Relaxed structures: Pnnm FeAs2(010) on Fd-3m Si(110)

4 cells of FeAs2(010) on 3 of Si(110), with [100] along [001]; the film is strained by +3.6% and +0.6% in the plane and −0.6% along its normal. The learned potential PET-MAD placed the film on the substrate, for up to three pairs of terminations. DFT then relaxed up to 6 Å on each side of the interface, with the rest of the substrate held and the rest of the film rigid, and the same atoms of each slab alone.

The interface (64 As, 32 Fe, 6 H and 72 Si atoms), relaxed in r2SCAN+rVV10:
174
Lattice="0 5.431 0 -11.5209 0 0 0 0 60.48" pbc="T T F"
H -11.513 2.223 7.217
H -7.673 2.223 7.217
H -3.832 2.223 7.217
H -9.589 4.58 7.217
H -5.749 4.58 7.217
H -1.909 4.58 7.217
Si -9.593 0.02 8.433
Si -5.753 0.02 8.433
Si -1.913 0.02 8.433
Si -11.513 1.355 8.434
Si -7.672 1.355 8.434
Si -3.832 1.355 8.434
Si -11.515 2.723 10.333
Si -7.675 2.723 10.333
Si -3.834 2.723 10.333
Si -9.594 4.077 10.332
Si -5.754 4.077 10.332
Si -1.914 4.077 10.332
Si -9.599 0.004 12.247
Si -5.758 0.004 12.247
Si -1.918 0.004 12.247
Si -11.517 1.359 12.246
Si -7.677 1.359 12.246
Si -3.836 1.359 12.246
Si -7.681 2.716 14.16
Si -3.84 2.716 14.16
Si 0 2.716 14.16
Si -9.601 4.073 14.16
Si -5.76 4.073 14.16
Si -1.92 4.073 14.16
Si -9.601 0 16.081
Si -5.76 0 16.081
Si -1.92 0 16.081
Si -7.681 1.358 16.081
Si -3.84 1.358 16.081
Si 0 1.358 16.081
Si -7.681 2.716 18.001
Si -3.84 2.716 18.001
Si 0 2.716 18.001
Si -9.601 4.073 18.001
Si -5.76 4.073 18.001
Si -1.92 4.073 18.001
Si -9.601 0 19.921
Si -5.76 0 19.921
Si -1.92 0 19.921
Si -7.681 1.358 19.921
Si -3.84 1.358 19.921
Si 0 1.358 19.921
Si -7.681 2.716 21.841
Si -3.84 2.716 21.841
Si 0 2.716 21.841
Si -9.601 4.073 21.841
Si -5.76 4.073 21.841
Si -1.92 4.073 21.841
Si -9.601 0 23.761
Si -5.76 0 23.761
Si -1.92 0 23.761
Si -7.681 1.358 23.761
Si -3.84 1.358 23.761
Si 0 1.358 23.761
Si -7.678 2.748 25.626
Si -3.817 2.715 25.669
Si -0.008 2.712 25.674
Si -9.616 4.078 25.698
Si -5.737 4.07 25.691
Si -1.911 4.096 25.729
Si -7.668 1.314 27.448
Si -3.835 1.348 27.573
Si -11.509 1.364 27.595
Si -9.585 5.422 27.638
Si -5.755 5.411 27.627
Si -1.91 5.419 27.72
Si -7.654 2.729 29.251
Si -11.379 2.813 29.441
Si -3.951 2.786 29.413
Si -9.459 4.182 29.658
Si -5.847 4.177 29.651
Si -1.932 4.125 29.76
As -1.85 1.194 31.071
As -10.661 1.327 31.243
As -7.625 1.323 31.156
As -4.578 1.315 31.237
Fe -9.15 5.085 31.82
Fe -6.097 5.081 31.814
Fe -3.209 4.986 32.008
Fe -0.482 4.994 32.032
As -7.614 3.335 32.675
As -4.721 3.31 32.747
As -1.852 3.218 32.756
As -10.502 3.312 32.758
As -9.048 0.575 34.047
As -6.176 0.575 34.044
As -3.291 0.534 34.108
As -0.413 0.536 34.117
Fe -10.474 2.301 34.88
Fe -7.612 2.317 34.857
Fe -4.75 2.302 34.877
Fe -1.854 2.265 34.884
As -9.048 4.041 35.668
As -6.175 4.042 35.666
As -3.289 4.002 35.696
As -0.416 3.998 35.698
As -10.493 1.314 37.024
As -7.612 1.314 37.024
As -4.732 1.314 37.024
As -1.852 1.314 37.024
Fe -9.052 5.009 37.827
Fe -6.172 5.009 37.827
Fe -3.292 5.009 37.827
Fe -0.412 5.009 37.827
As -10.492 3.273 38.633
As -7.612 3.273 38.633
As -4.732 3.273 38.633
As -1.851 3.273 38.633
As -9.052 0.556 39.982
As -6.171 0.556 39.982
As -3.291 0.556 39.982
As -0.411 0.556 39.982
Fe -10.492 2.292 40.786
Fe -7.612 2.292 40.786
Fe -4.732 2.292 40.786
Fe -1.851 2.292 40.786
As -9.052 4.028 41.591
As -6.172 4.028 41.591
As -3.292 4.028 41.591
As -0.411 4.028 41.591
As -10.493 1.314 42.941
As -7.612 1.314 42.941
As -4.732 1.314 42.941
As -1.852 1.314 42.941
Fe -9.052 5.009 43.743
Fe -6.172 5.009 43.743
Fe -3.292 5.009 43.743
Fe -0.412 5.009 43.743
As -10.492 3.273 44.549
As -7.612 3.273 44.549
As -4.732 3.273 44.549
As -1.851 3.273 44.549
As -9.052 0.556 45.899
As -6.171 0.556 45.899
As -3.291 0.556 45.899
As -0.411 0.556 45.899
Fe -10.492 2.292 46.702
Fe -7.612 2.292 46.702
Fe -4.732 2.292 46.702
Fe -1.851 2.292 46.702
As -9.052 4.028 47.507
As -6.172 4.028 47.507
As -3.292 4.028 47.507
As -0.411 4.028 47.507
As -10.491 1.288 48.833
As -7.611 1.288 48.833
As -4.731 1.288 48.833
As -1.851 1.288 48.833
Fe -9.05 5.011 49.639
Fe -6.17 5.011 49.639
Fe -3.29 5.011 49.639
Fe -0.409 5.011 49.639
As -10.491 3.278 50.398
As -7.611 3.278 50.398
As -4.731 3.278 50.398
As -1.851 3.278 50.398
As -9.046 0.585 51.806
As -6.166 0.585 51.806
As -3.286 0.585 51.806
As -0.405 0.585 51.806
Fe -10.493 2.36 52.464
Fe -7.613 2.36 52.464
Fe -4.733 2.36 52.464
Fe -1.852 2.36 52.464
As -9.05 3.979 53.352
As -6.17 3.979 53.352
As -3.289 3.979 53.352
As -0.409 3.979 53.352

The strained slab of Pnnm FeAs2(010) alone (64 As and 32 Fe atoms), relaxed in r2SCAN+rVV10:
96
Lattice="0 5.431 0 -11.5209 0 0 0 0 35.84" pbc="T T F"
As -10.471 1.185 6.738
As -7.591 1.185 6.738
As -4.711 1.185 6.738
As -1.83 1.185 6.738
Fe -9.031 5.015 7.715
Fe -6.151 5.015 7.715
Fe -3.271 5.015 7.715
Fe -0.391 5.015 7.715
As -10.471 3.204 8.329
As -7.591 3.203 8.329
As -4.711 3.203 8.329
As -1.831 3.203 8.329
As -9.031 0.527 9.749
As -6.151 0.527 9.749
As -3.271 0.527 9.749
As -0.391 0.527 9.749
Fe -10.471 2.254 10.525
Fe -7.591 2.254 10.525
Fe -4.711 2.254 10.525
Fe -1.831 2.254 10.525
As -9.031 3.979 11.333
As -6.151 3.979 11.333
As -3.271 3.979 11.333
As -0.391 3.979 11.333
As -10.471 1.282 12.68
As -7.591 1.282 12.68
As -4.711 1.282 12.68
As -1.831 1.282 12.68
Fe -9.031 4.977 13.483
Fe -6.151 4.977 13.483
Fe -3.271 4.977 13.483
Fe -0.39 4.977 13.483
As -10.471 3.241 14.288
As -7.591 3.241 14.288
As -4.71 3.241 14.288
As -1.83 3.241 14.288
As -9.03 0.524 15.638
As -6.15 0.524 15.638
As -3.27 0.524 15.638
As -0.39 0.524 15.638
Fe -10.471 2.261 16.441
Fe -7.591 2.261 16.441
Fe -4.71 2.261 16.441
Fe -1.83 2.261 16.441
As -9.031 3.996 17.246
As -6.151 3.996 17.246
As -3.27 3.996 17.246
As -0.39 3.996 17.246
As -10.471 1.282 18.596
As -7.591 1.282 18.596
As -4.711 1.282 18.596
As -1.831 1.282 18.596
Fe -9.031 4.977 19.399
Fe -6.151 4.977 19.399
Fe -3.271 4.977 19.399
Fe -0.39 4.977 19.399
As -10.471 3.241 20.205
As -7.591 3.241 20.205
As -4.71 3.241 20.205
As -1.83 3.241 20.205
As -9.03 0.524 21.554
As -6.15 0.524 21.554
As -3.27 0.524 21.554
As -0.39 0.524 21.554
Fe -10.471 2.261 22.358
Fe -7.591 2.261 22.358
Fe -4.71 2.261 22.358
Fe -1.83 2.261 22.358
As -9.031 3.996 23.163
As -6.151 3.996 23.163
As -3.27 3.996 23.163
As -0.39 3.996 23.163
As -10.47 1.257 24.489
As -7.59 1.257 24.489
As -4.71 1.257 24.489
As -1.829 1.257 24.489
Fe -9.029 4.979 25.294
Fe -6.149 4.979 25.294
Fe -3.268 4.979 25.294
Fe -0.388 4.979 25.294
As -10.47 3.246 26.054
As -7.59 3.246 26.054
As -4.71 3.246 26.054
As -1.829 3.246 26.054
As -9.025 0.553 27.461
As -6.145 0.553 27.461
As -3.264 0.553 27.461
As -0.384 0.553 27.461
Fe -10.472 2.329 28.12
Fe -7.591 2.329 28.12
Fe -4.711 2.329 28.12
Fe -1.831 2.329 28.12
As -9.028 3.948 29.008
As -6.148 3.948 29.008
As -3.268 3.948 29.008
As -0.388 3.948 29.008
